Relaxed crystal structures

AgMn2O4 (P2/m), relaxed in r2SCAN+U:
{"group": "P2/m", "cell": {"a": 5.351, "b": 2.876, "c": 6.094, "beta": 86.68}, "sites": [["Mn", "1a", 0, 0, 0], ["Mn", "1e", 0.5, 0.5, 0], ["Ag", "1g", 0.5, 0, 0.5], ["O", "2m", 0.3679, 0, 0.1783], ["O", "2n", 0.1897, 0.5, 0.8605]]}

Mn2O3F (Amm2), relaxed in r2SCAN+U:
{"group": "Amm2", "cell": {"a": 2.887, "b": 6.184, "c": 6.99}, "sites": [["Mn", "2a", 0, 0, 0], ["Mn", "2b", 0.5, 0, 0.4695], ["O", "2a", 0, 0, 0.3042], ["O", "4e", 0.5, 0.1989, 0.9854], ["F", "2a", 0, 0, 0.6619]]}

KMn2O4 (Pm), relaxed in r2SCAN+U:
{"group": "Pm", "cell": {"a": 5.25, "b": 2.897, "c": 6.451, "beta": 104.63}, "sites": [["Mn", "1a", 0, 0, 0], ["Mn", "1b", 0.4902, 0.5, -0.0222], ["K", "1b", 0.6842, 0.5, 0.4951], ["O", "1a", 0.4221, 0, 0.1531], ["O", "1a", 0.5689, 0, 0.81], ["O", "1b", 0.1191, 0.5, 0.8455], ["O", "1b", 0.8573, 0.5, 0.1342]]}
